Relaxed structures from a DFT study of the reaction O-H* + O-ZnMe* → (O)2Zn* + CH4 (later ligand exchange; following O-H* + ZnMe2 → O-ZnMe* + CH4; the grafted Zn is bonded to one O of the surface) on amorphous SiO2 with 4.1 OH per nm²

They can include metastable forms and reference structures, such as a clean host or a free molecule. Learned potentials proposed many of the starting structures, and made any amorphous part.

A slab (CH14O60Si29Zn), relaxed in r2SCAN+rVV10 with the first 34 atoms held:
105
Lattice="12.0481 0 0 -0.1842 12.0409 0 0 0 25" pbc="T T F"
H 6.495 8.504 6
H 1.397 2.37 6.221
H 5.891 4.253 6.189
H 11.44 11.547 6.235
O 0.269 11.591 6.618
O 0.771 2.226 6.933
O 8.161 3.645 7.092
H 10.633 4.226 7.212
Si 6.606 3.958 7.436
Si 6.571 8.685 7.449
Si 0.771 0.764 7.654
O 7.192 10.182 7.744
H 2.94 4.14 7.884
Si 9.444 3.98 8.027
O 5.941 2.668 8.148
O 7.549 7.546 8.092
O 5.076 8.57 8.086
O 2.237 0.405 8.21
O 6.488 5.182 8.481
O 9.145 0.083 8.704
O 11.695 0.874 8.784
O 9.067 5.368 8.81
O 3.884 10.753 8.875
O 9.703 2.679 8.951
Si 7.654 6.183 8.968
Si 7.948 10.878 9.001
Si 3.326 0.06 9.347
Si 10.2 1.178 9.301
Si 4.285 9.267 9.312
O 8.806 9.659 9.647
O 2.968 8.441 9.835
O 6.863 11.426 10.101
O 5.329 9.28 10.562
O 2.308 11.819 10.685
Si 3.026 4.299 9.327
O 3.059 5.897 9.43
O 4.472 1.161 9.66
Si 5.368 2.51 9.667
O 4.385 3.738 9.993
O 1.81 3.625 10.166
O 7.319 6.421 10.535
Si 2.872 7.011 10.552
O 6.535 2.618 10.799
O 10.346 1.093 10.904
O 1.42 6.752 11.227
Si 9.19 9.474 11.218
O 11.725 3.269 11.544
O 10.67 10.01 11.511
O 4.143 7.024 11.571
Si 1.292 3.314 11.669
O 8.998 7.96 11.714
Si 7.099 11.49 11.707
O 9.037 3.178 11.783
Si 10.445 2.362 11.916
Si 4.963 8.399 11.911
O 7.957 0.861 12.043
Si 7.6 2.435 12.011
Si 7.656 7.078 11.968
Si 2.006 0.279 12.138
O 8.172 10.361 12.107
O 1.946 1.916 12.213
O 0.326 11.793 12.376
O 6.408 7.995 12.494
O 1.658 4.568 12.67
Si 1.158 6.133 12.703
O 5.853 11.318 12.724
O 3.96 9.252 12.843
Si 11.415 10.585 12.822
O 7.942 6.037 13.161
O 11.685 6.196 13.256
O 2.745 11.613 13.274
O 10.726 1.841 13.415
O 0.21 9.328 13.384
O 7.095 2.771 13.508
O 1.953 7.177 13.673
O 10.377 11.249 13.905
Si 3.357 10.261 13.955
Si 1.151 8.433 14.363
Si 5.936 11.278 14.378
Si 10.268 0.718 14.49
H 8.001 10.411 14.523
Si 8.259 6.421 14.725
O 9.712 7.164 14.745
O 8.72 0.992 14.805
Si 11.196 6.539 14.802
O 6.199 0.735 14.938
H 1.709 1.914 14.938
Si 7.338 1.877 14.871
O 2.268 9.478 14.879
O 7.113 10.266 14.869
O 4.556 10.671 14.935
H 7.019 8.267 15.162
O 7.117 7.33 15.385
O 0.148 7.701 15.405
O 8.413 5.056 15.599
H 2.767 3.12 15.678
Zn 0.392 3.875 15.69
O 11.2 5.182 15.665
C 1.803 2.618 15.766
H 9.343 4.883 15.836
O 11.081 0.952 15.872
H 11.927 0.52 16.002
H 7.542 3.705 16.081
O 7.227 2.783 16.175
H 1.781 2.074 16.712

A slab (CH14O60Si29Zn), relaxed in r2SCAN+rVV10 with the first 34 atoms held:
105
Lattice="12.0481 0 0 -0.1842 12.0409 0 0 0 25" pbc="T T F"
H 6.495 8.504 6
H 1.397 2.37 6.221
H 5.891 4.253 6.189
H 11.44 11.547 6.235
O 0.269 11.591 6.618
O 0.771 2.226 6.933
O 8.161 3.645 7.092
H 10.633 4.226 7.212
Si 6.606 3.958 7.436
Si 6.571 8.685 7.449
Si 0.771 0.764 7.654
O 7.192 10.182 7.744
H 2.94 4.14 7.884
Si 9.444 3.98 8.027
O 5.941 2.668 8.148
O 7.549 7.546 8.092
O 5.076 8.57 8.086
O 2.237 0.405 8.21
O 6.488 5.182 8.481
O 9.145 0.083 8.704
O 11.695 0.874 8.784
O 9.067 5.368 8.81
O 3.884 10.753 8.875
O 9.703 2.679 8.951
Si 7.654 6.183 8.968
Si 7.948 10.878 9.001
Si 3.326 0.06 9.347
Si 10.2 1.178 9.301
Si 4.285 9.267 9.312
O 8.806 9.659 9.647
O 2.968 8.441 9.835
O 6.863 11.426 10.101
O 5.329 9.28 10.562
O 2.308 11.819 10.685
Si 3.023 4.303 9.332
O 3.026 5.896 9.471
O 4.474 1.163 9.662
Si 5.365 2.513 9.662
O 4.391 3.747 9.992
O 1.815 3.6 10.152
O 7.31 6.46 10.517
Si 2.85 7.026 10.584
O 6.557 2.622 10.775
O 10.337 1.079 10.901
Si 9.183 9.476 11.22
O 1.404 6.794 11.281
O 11.739 3.259 11.525
O 10.654 10.036 11.497
O 4.131 7.04 11.593
Si 1.309 3.32 11.668
O 9.008 7.966 11.734
Si 7.087 11.492 11.708
O 9.066 3.166 11.835
Si 10.486 2.333 11.912
Si 4.975 8.402 11.925
O 7.97 0.857 12.041
Si 7.608 2.424 11.989
Si 7.671 7.071 11.964
Si 2.001 0.293 12.135
O 8.136 10.339 12.11
O 1.971 1.929 12.212
O 0.305 11.838 12.34
O 6.413 7.957 12.52
O 1.671 4.585 12.641
Si 1.144 6.133 12.75
O 5.84 11.368 12.728
Si 11.415 10.619 12.797
O 4.003 9.267 12.879
O 7.992 5.922 13.028
O 11.674 6.166 13.325
O 0.255 9.379 13.319
O 2.731 11.612 13.26
O 10.764 1.834 13.41
O 7.072 2.782 13.476
H 9.383 3.897 13.717
O 1.921 7.187 13.728
O 10.351 11.254 13.871
Si 3.361 10.286 13.968
H 7.814 10.135 14.23
Si 1.131 8.484 14.357
Si 5.933 11.335 14.388
Si 10.302 0.719 14.486
H 3.918 3.539 14.512
O 9.306 4.283 14.599
Si 8.512 5.736 14.568
O 8.759 1.072 14.817
Si 7.365 1.9 14.844
Si 11.253 6.526 14.895
O 9.666 6.846 14.896
O 2.272 9.499 14.884
O 7.159 10.415 14.877
O 4.54 10.756 14.947
O 6.198 0.803 14.954
H 3.266 5.025 15.224
C 3.985 4.217 15.365
O 0.05 7.845 15.378
Zn 5.753 4.879 15.516
O 7.337 5.746 15.625
O 11.24 0.942 15.781
H 11.241 4.496 15.751
O 11.698 5.333 15.889
O 7.212 2.886 16.123
H 7.931 3.523 16.226
H 3.717 3.664 16.267
H 11.242 0.29 16.483

A slab (CH14O60Si29Zn), relaxed in r2SCAN+rVV10 with the first 34 atoms held:
105
Lattice="12.0481 0 0 -0.1842 12.0409 0 0 0 25" pbc="T T F"
H 6.495 8.504 6
H 1.397 2.37 6.221
H 5.891 4.253 6.189
H 11.44 11.547 6.236
O 0.269 11.59 6.618
O 0.771 2.226 6.933
O 8.161 3.645 7.092
H 10.634 4.226 7.212
Si 6.606 3.958 7.436
Si 6.571 8.685 7.449
Si 0.771 0.764 7.654
O 7.192 10.182 7.744
H 2.94 4.14 7.884
Si 9.444 3.98 8.027
O 5.941 2.668 8.148
O 7.549 7.546 8.092
O 5.076 8.57 8.086
O 2.237 0.405 8.21
O 6.488 5.182 8.481
O 9.145 0.083 8.704
O 11.695 0.874 8.784
O 9.067 5.368 8.81
O 3.884 10.753 8.875
O 9.703 2.679 8.951
Si 7.654 6.183 8.968
Si 7.948 10.878 9
Si 3.326 0.06 9.346
Si 10.2 1.178 9.301
Si 4.285 9.267 9.312
O 8.806 9.659 9.647
O 2.968 8.441 9.835
O 6.863 11.426 10.101
O 5.329 9.28 10.562
O 2.308 11.819 10.685
Si 3.016 4.296 9.331
O 3.018 5.893 9.454
O 4.471 1.163 9.659
Si 5.364 2.513 9.667
O 4.383 3.744 9.99
O 1.805 3.606 10.163
O 7.328 6.424 10.536
Si 2.857 7.019 10.569
O 6.533 2.613 10.798
O 10.346 1.092 10.903
Si 9.199 9.469 11.213
O 1.41 6.785 11.271
O 10.683 10.004 11.489
O 11.727 3.269 11.555
O 4.138 7.025 11.575
Si 1.294 3.314 11.675
O 9.008 7.958 11.72
Si 7.107 11.484 11.703
O 9.038 3.174 11.78
Si 10.448 2.357 11.921
Si 4.967 8.397 11.91
Si 7.604 2.43 12.004
Si 7.664 7.074 11.974
Si 2.016 0.287 12.142
O 7.959 0.855 12.055
O 8.182 10.358 12.102
O 1.957 1.922 12.218
O 0.336 11.798 12.375
O 6.412 7.993 12.491
O 1.672 4.578 12.657
Si 1.168 6.131 12.737
O 5.863 11.302 12.718
O 3.964 9.251 12.842
Si 11.419 10.592 12.801
O 7.948 6.029 13.162
O 11.697 6.169 13.33
O 2.775 11.626 13.264
O 10.714 1.828 13.415
O 0.226 9.332 13.351
O 7.098 2.761 13.504
O 1.95 7.18 13.716
Si 3.378 10.277 13.95
O 10.347 11.237 13.857
Si 1.17 8.476 14.355
H 8.019 10.359 14.429
Si 5.964 11.253 14.369
Si 10.293 0.694 14.49
Si 8.229 6.368 14.75
Si 11.192 6.641 14.817
O 9.685 7.143 14.774
O 7.156 10.254 14.847
O 6.232 0.707 14.933
O 8.756 1.025 14.865
Si 7.349 1.864 14.858
O 2.284 9.508 14.877
O 4.585 10.657 14.934
H 7.05 8.271 15.142
O 7.108 7.336 15.38
O 0.14 7.79 15.413
O 8.346 5.027 15.598
O 11.238 0.75 15.795
O 11.26 5.349 15.848
H 7.309 3.765 15.927
O 7.204 2.809 16.144
H 0.07 5.121 16.218
H 11.017 1.369 16.497
Zn 9.558 4.177 16.67
H 11.42 2.885 17.84
C 10.35 3.051 17.997
H 9.835 2.09 18.059
H 10.248 3.522 18.976

A slab (CH14O60Si29Zn), relaxed in r2SCAN+rVV10 with the first 34 atoms held:
105
Lattice="12.0481 0 0 -0.1842 12.0409 0 0 0 25" pbc="T T F"
H 6.495 8.504 6
H 1.397 2.37 6.221
H 5.891 4.253 6.189
H 11.44 11.547 6.235
O 0.269 11.591 6.618
O 0.771 2.226 6.933
O 8.161 3.645 7.092
H 10.633 4.226 7.212
Si 6.606 3.958 7.436
Si 6.571 8.685 7.449
Si 0.771 0.764 7.654
O 7.192 10.182 7.744
H 2.94 4.14 7.884
Si 9.444 3.98 8.027
O 5.941 2.668 8.148
O 7.549 7.546 8.092
O 5.076 8.57 8.086
O 2.237 0.405 8.21
O 6.488 5.182 8.481
O 9.145 0.083 8.704
O 11.695 0.874 8.784
O 9.067 5.368 8.81
O 3.884 10.753 8.875
O 9.703 2.679 8.951
Si 7.654 6.183 8.968
Si 7.948 10.878 9.001
Si 3.326 0.06 9.347
Si 10.2 1.178 9.301
Si 4.285 9.267 9.312
O 8.806 9.659 9.647
O 2.968 8.441 9.835
O 6.863 11.426 10.101
O 5.329 9.28 10.562
O 2.308 11.819 10.685
Si 3.026 4.298 9.326
O 3.059 5.896 9.428
O 4.473 1.161 9.659
Si 5.368 2.51 9.668
O 4.384 3.738 9.992
O 1.808 3.621 10.16
O 7.317 6.421 10.534
Si 2.872 7.011 10.549
O 6.532 2.62 10.802
O 10.346 1.097 10.905
O 1.418 6.755 11.22
Si 9.188 9.472 11.219
O 11.725 3.274 11.54
O 10.668 10.006 11.514
O 4.142 7.023 11.569
Si 1.292 3.312 11.665
O 8.995 7.959 11.716
Si 7.098 11.49 11.706
O 9.035 3.18 11.786
Si 10.446 2.367 11.913
Si 4.961 8.398 11.91
O 7.96 0.861 12.036
Si 7.6 2.433 12.011
Si 7.654 7.076 11.968
Si 2.002 0.277 12.14
O 8.167 10.358 12.108
O 1.943 1.914 12.209
O 0.322 11.789 12.371
O 6.405 7.992 12.496
O 1.661 4.57 12.659
Si 1.156 6.133 12.694
O 5.851 11.325 12.723
O 3.961 9.251 12.844
Si 11.414 10.583 12.825
O 7.939 6.03 13.158
O 11.682 6.196 13.244
O 2.743 11.607 13.271
O 10.728 1.85 13.414
O 0.204 9.325 13.389
O 7.097 2.758 13.513
O 1.951 7.175 13.666
O 10.362 11.246 13.895
Si 3.351 10.258 13.957
Si 1.149 8.428 14.363
H 7.974 10.364 14.44
Si 5.93 11.272 14.377
Si 10.269 0.719 14.471
Si 8.264 6.402 14.723
O 9.713 7.15 14.745
O 8.711 0.948 14.789
Si 11.198 6.525 14.794
O 6.194 0.725 14.949
Si 7.342 1.855 14.87
O 2.269 9.468 14.88
O 7.11 10.256 14.856
O 4.551 10.668 14.937
H 1.69 1.821 15.129
H 7.001 8.231 15.16
H 2.81 3.196 15.255
O 7.121 7.301 15.399
O 0.148 7.688 15.403
Zn 0.46 3.902 15.645
O 8.43 5.033 15.588
O 11.211 5.162 15.646
C 1.933 2.72 15.694
O 11.184 1.007 15.782
H 9.367 4.857 15.804
H 7.574 3.681 16.077
O 7.27 2.756 16.181
H 10.996 0.527 16.591
H 2.16 2.436 16.722

A slab (H10O60Si29Zn), relaxed in r2SCAN+rVV10 with the first 34 atoms held:
100
Lattice="12.0481 0 0 -0.1842 12.0409 0 0 0 25" pbc="T T F"
H 6.495 8.504 6
H 1.397 2.37 6.221
H 5.891 4.253 6.189
H 11.44 11.547 6.235
O 0.269 11.591 6.618
O 0.771 2.226 6.933
O 8.161 3.645 7.092
H 10.633 4.226 7.212
Si 6.606 3.958 7.436
Si 6.571 8.685 7.449
Si 0.771 0.764 7.654
O 7.192 10.182 7.744
H 2.94 4.14 7.884
Si 9.444 3.98 8.027
O 5.941 2.668 8.148
O 7.549 7.546 8.092
O 5.076 8.57 8.086
O 2.237 0.405 8.21
O 6.488 5.182 8.481
O 9.145 0.083 8.704
O 11.695 0.874 8.784
O 9.067 5.368 8.81
O 3.884 10.753 8.875
O 9.703 2.679 8.951
Si 7.654 6.183 8.968
Si 7.948 10.878 9.001
Si 3.326 0.06 9.347
Si 10.2 1.178 9.301
Si 4.285 9.267 9.312
O 8.806 9.659 9.647
O 2.968 8.441 9.835
O 6.863 11.426 10.101
O 5.329 9.28 10.562
O 2.308 11.819 10.685
Si 3.03 4.29 9.317
O 3.044 5.887 9.434
O 4.467 1.164 9.656
Si 5.359 2.512 9.659
O 4.393 3.749 9.99
O 1.825 3.55 10.11
O 7.331 6.404 10.542
Si 2.854 7.01 10.546
O 6.526 2.612 10.781
O 10.36 1.11 10.901
O 1.39 6.745 11.197
Si 9.154 9.502 11.241
O 11.748 3.299 11.5
Si 1.319 3.289 11.626
O 4.12 7.028 11.572
O 10.597 10.074 11.624
O 9.031 3.229 11.662
O 9.006 7.972 11.691
Si 7.074 11.522 11.713
Si 10.44 2.426 11.845
Si 4.97 8.386 11.913
O 7.983 0.881 12.022
Si 7.625 2.455 11.954
Si 7.686 7.073 11.965
Si 1.981 0.252 12.138
O 8.082 10.341 12.115
O 1.927 1.89 12.215
O 0.304 11.774 12.38
O 6.405 7.939 12.503
O 1.759 4.547 12.578
Si 1.171 6.076 12.661
O 5.813 11.448 12.733
O 4.024 9.243 12.897
Si 11.373 10.626 12.93
O 8.053 6.056 13.166
O 11.711 6.003 13.252
O 2.701 11.555 13.263
O 10.633 1.975 13.374
O 7.165 2.834 13.456
O 0.096 9.334 13.524
O 1.905 7.174 13.619
Si 3.328 10.231 13.977
O 10.427 11.387 14.034
Si 1.079 8.366 14.389
Si 5.859 11.443 14.39
Si 10.31 0.878 14.536
Si 8.387 6.528 14.693
O 8.716 0.995 14.834
Si 7.396 1.972 14.833
H 7.644 8.739 14.786
O 6.172 0.911 14.945
Si 11.459 6.085 14.889
O 8.38 8.119 14.906
O 2.25 9.395 14.873
O 7.066 10.489 14.923
O 4.498 10.78 14.94
H 7.946 10.885 14.913
O 9.867 6.052 15.122
O 0.111 7.503 15.388
O 0.065 4.813 15.621
O 7.294 5.734 15.63
Zn 11.629 3.115 15.656
O 11.211 1.384 15.769
H 7.334 3.942 15.881
O 7.485 2.996 16.061
H 7.123 6.13 16.488

A slab (H10O60Si29Zn), relaxed in r2SCAN+rVV10 with the first 34 atoms held:
100
Lattice="12.0481 0 0 -0.1842 12.0409 0 0 0 25" pbc="T T F"
H 6.495 8.504 6
H 1.397 2.37 6.221
H 5.891 4.253 6.189
H 11.44 11.547 6.235
O 0.269 11.591 6.618
O 0.771 2.226 6.933
O 8.161 3.645 7.092
H 10.633 4.226 7.212
Si 6.606 3.958 7.436
Si 6.571 8.685 7.449
Si 0.771 0.764 7.654
O 7.192 10.182 7.744
H 2.94 4.14 7.884
Si 9.444 3.98 8.027
O 5.941 2.668 8.148
O 7.549 7.546 8.092
O 5.076 8.57 8.086
O 2.237 0.405 8.21
O 6.488 5.182 8.481
O 9.145 0.083 8.704
O 11.695 0.874 8.784
O 9.067 5.368 8.81
O 3.884 10.753 8.875
O 9.703 2.679 8.951
Si 7.654 6.183 8.968
Si 7.948 10.878 9.001
Si 3.326 0.06 9.347
Si 10.2 1.178 9.301
Si 4.285 9.267 9.312
O 8.806 9.659 9.647
O 2.968 8.441 9.835
O 6.863 11.426 10.101
O 5.329 9.28 10.562
O 2.308 11.819 10.685
Si 3.011 4.307 9.318
O 3.037 5.903 9.428
O 4.465 1.164 9.653
Si 5.342 2.519 9.65
O 4.369 3.749 9.985
O 1.794 3.61 10.127
O 7.341 6.435 10.533
Si 2.853 7.015 10.554
O 6.509 2.626 10.768
O 10.33 1.117 10.901
O 1.395 6.762 11.218
Si 9.161 9.511 11.247
O 11.714 3.313 11.491
Si 1.286 3.328 11.641
O 4.131 7.019 11.567
O 10.584 10.129 11.639
O 8.988 3.225 11.696
O 9.009 7.988 11.74
Si 7.062 11.509 11.708
Si 10.412 2.433 11.847
Si 4.979 8.376 11.912
O 7.933 0.882 12.036
Si 7.578 2.454 11.958
Si 7.7 7.058 11.975
Si 1.994 0.291 12.134
O 8.088 10.349 12.121
O 1.938 1.931 12.191
O 0.309 11.838 12.387
O 6.407 7.903 12.523
O 1.686 4.582 12.619
Si 1.149 6.132 12.698
O 5.805 11.37 12.716
O 4.003 9.238 12.865
Si 11.371 10.698 12.938
O 8.073 5.936 13.072
O 2.738 11.599 13.248
O 11.691 6.14 13.292
O 10.627 1.971 13.358
O 7.032 2.809 13.448
O 0.121 9.405 13.485
O 1.909 7.233 13.636
Si 3.342 10.253 13.947
O 10.437 11.447 14.073
Si 1.101 8.46 14.377
Si 5.882 11.323 14.371
Si 10.261 0.942 14.562
Si 8.542 5.779 14.62
H 7.986 10.574 14.604
O 8.644 1.04 14.782
Si 7.266 1.875 14.772
O 6.075 0.812 14.892
Si 11.362 6.374 14.911
O 9.779 6.765 14.932
O 2.258 9.475 14.868
O 7.091 10.405 14.91
O 4.523 10.693 14.941
O 9.098 4.268 14.986
O 0.145 7.692 15.433
H 8.43 3.794 15.547
H 6.724 6.762 15.505
Zn 11.08 3.409 15.628
O 7.274 5.982 15.611
O 11.758 5.073 15.736
O 11.005 1.59 15.819
O 7.263 2.848 16.092
H 6.51 3.428 16.24

A slab (H10O60Si29Zn), relaxed in r2SCAN+rVV10 with the first 34 atoms held:
100
Lattice="12.0481 0 0 -0.1842 12.0409 0 0 0 25" pbc="T T F"
H 6.495 8.504 6
H 1.397 2.37 6.221
H 5.891 4.253 6.189
H 11.44 11.547 6.235
O 0.269 11.591 6.618
O 0.771 2.226 6.933
O 8.161 3.645 7.092
H 10.633 4.226 7.212
Si 6.606 3.958 7.436
Si 6.571 8.685 7.449
Si 0.771 0.764 7.654
O 7.192 10.182 7.744
H 2.94 4.14 7.884
Si 9.444 3.98 8.027
O 5.941 2.668 8.148
O 7.549 7.546 8.092
O 5.076 8.57 8.086
O 2.237 0.405 8.21
O 6.488 5.182 8.481
O 9.145 0.083 8.704
O 11.695 0.874 8.784
O 9.067 5.368 8.81
O 3.884 10.753 8.875
O 9.703 2.679 8.951
Si 7.654 6.183 8.968
Si 7.948 10.878 9.001
Si 3.326 0.06 9.347
Si 10.2 1.178 9.301
Si 4.285 9.267 9.312
O 8.806 9.659 9.647
O 2.968 8.441 9.835
O 6.863 11.426 10.101
O 5.329 9.28 10.562
O 2.308 11.819 10.685
Si 3.008 4.306 9.317
O 3.037 5.902 9.421
O 4.466 1.164 9.654
Si 5.341 2.521 9.651
O 4.366 3.749 9.984
O 1.791 3.608 10.126
O 7.338 6.436 10.533
Si 2.854 7.012 10.549
O 6.505 2.636 10.773
O 10.33 1.119 10.902
O 1.396 6.759 11.21
Si 9.163 9.51 11.247
O 11.716 3.31 11.5
Si 1.289 3.326 11.642
O 4.132 7.015 11.562
O 10.587 10.126 11.639
O 8.988 3.23 11.697
O 9.003 7.989 11.741
Si 7.064 11.511 11.706
Si 10.41 2.434 11.849
Si 4.974 8.375 11.909
O 7.928 0.888 12.025
Si 7.578 2.461 11.958
Si 7.693 7.058 11.976
Si 1.996 0.29 12.135
O 8.096 10.356 12.122
O 1.94 1.929 12.191
O 0.311 11.835 12.388
O 6.403 7.912 12.524
O 1.693 4.581 12.616
Si 1.154 6.13 12.692
O 5.81 11.362 12.717
O 3.993 9.236 12.857
Si 11.373 10.695 12.939
O 8.053 5.942 13.083
O 11.696 6.139 13.28
O 2.74 11.597 13.251
O 10.61 1.98 13.368
O 7.04 2.807 13.454
O 0.117 9.4 13.489
O 1.913 7.233 13.627
Si 3.336 10.246 13.945
O 10.443 11.447 14.074
Si 1.101 8.452 14.375
Si 5.882 11.294 14.369
Si 10.235 0.935 14.558
H 7.971 10.496 14.551
O 8.614 1 14.746
Si 8.488 5.876 14.652
Si 7.245 1.857 14.763
O 6.07 0.778 14.908
Si 11.348 6.376 14.892
O 9.781 6.807 14.897
O 2.253 9.472 14.868
O 7.086 10.365 14.905
O 4.521 10.669 14.941
O 8.966 4.363 15.114
H 6.693 7.006 15.388
O 0.153 7.675 15.43
Zn 10.978 3.419 15.633
O 7.246 6.254 15.611
H 8.271 3.92 15.66
O 11.699 5.064 15.721
O 10.928 1.599 15.837
O 7.144 2.862 16.051
H 6.855 2.502 16.892

A slab (H10O60Si29Zn), relaxed in r2SCAN+rVV10 with the first 34 atoms held:
100
Lattice="12.0481 0 0 -0.1842 12.0409 0 0 0 25" pbc="T T F"
H 6.495 8.504 6
H 1.397 2.37 6.221
H 5.891 4.253 6.189
H 11.44 11.547 6.235
O 0.269 11.591 6.618
O 0.771 2.226 6.933
O 8.161 3.645 7.092
H 10.633 4.226 7.212
Si 6.606 3.958 7.436
Si 6.571 8.685 7.449
Si 0.771 0.764 7.654
O 7.192 10.182 7.744
H 2.94 4.14 7.884
Si 9.444 3.98 8.027
O 5.941 2.668 8.148
O 7.549 7.546 8.092
O 5.076 8.57 8.086
O 2.237 0.405 8.21
O 6.488 5.182 8.481
O 9.145 0.083 8.704
O 11.695 0.874 8.784
O 9.067 5.368 8.81
O 3.884 10.753 8.875
O 9.703 2.679 8.951
Si 7.654 6.183 8.968
Si 7.948 10.878 9.001
Si 3.326 0.06 9.347
Si 10.2 1.178 9.301
Si 4.285 9.267 9.312
O 8.806 9.659 9.647
O 2.968 8.441 9.835
O 6.863 11.426 10.101
O 5.329 9.28 10.562
O 2.308 11.819 10.685
Si 3.018 4.294 9.32
O 3.015 5.889 9.443
O 4.466 1.168 9.659
Si 5.357 2.519 9.663
O 4.386 3.756 9.984
O 1.817 3.557 10.123
O 7.339 6.409 10.544
Si 2.841 7.014 10.557
O 6.511 2.637 10.804
O 10.355 1.103 10.9
O 1.386 6.758 11.229
Si 9.163 9.498 11.239
O 11.735 3.293 11.504
Si 1.306 3.291 11.636
O 4.117 7.026 11.572
O 10.619 10.048 11.612
O 9.028 3.226 11.683
O 8.995 7.978 11.726
Si 7.081 11.519 11.71
Si 10.433 2.412 11.851
Si 4.954 8.392 11.908
O 7.973 0.887 11.999
Si 7.617 2.458 11.971
Si 7.663 7.084 11.972
Si 1.995 0.258 12.14
O 8.113 10.361 12.113
O 1.926 1.895 12.218
O 0.322 11.761 12.358
O 6.394 7.973 12.484
O 1.719 4.547 12.603
Si 1.156 6.084 12.693
O 5.825 11.427 12.734
O 3.992 9.251 12.872
Si 11.418 10.593 12.906
O 7.97 6.084 13.199
O 11.692 6.052 13.28
O 2.716 11.575 13.276
O 10.64 1.937 13.371
O 7.192 2.797 13.497
O 0.153 9.299 13.474
O 1.931 7.147 13.657
Si 3.336 10.237 13.975
O 10.504 11.335 14.046
Si 1.116 8.363 14.399
Si 5.883 11.406 14.389
Si 10.332 0.82 14.521
O 8.723 0.845 14.744
Si 7.451 1.883 14.84
Si 8.187 6.515 14.765
Si 11.337 6.222 14.892
H 7.404 8.758 14.942
O 2.265 9.408 14.884
O 7.121 10.474 14.897
O 4.526 10.742 14.936
H 7.965 10.944 14.912
O 6.19 0.868 14.962
O 9.772 6.548 15.036
O 7.439 7.836 15.248
O 0.14 7.545 15.417
Zn 11.399 3.154 15.688
O 11.738 4.885 15.681
O 7.493 5.372 15.722
O 11.151 1.386 15.783
H 7.589 3.788 15.987
O 7.689 2.816 16.11
H 6.82 5.758 16.29
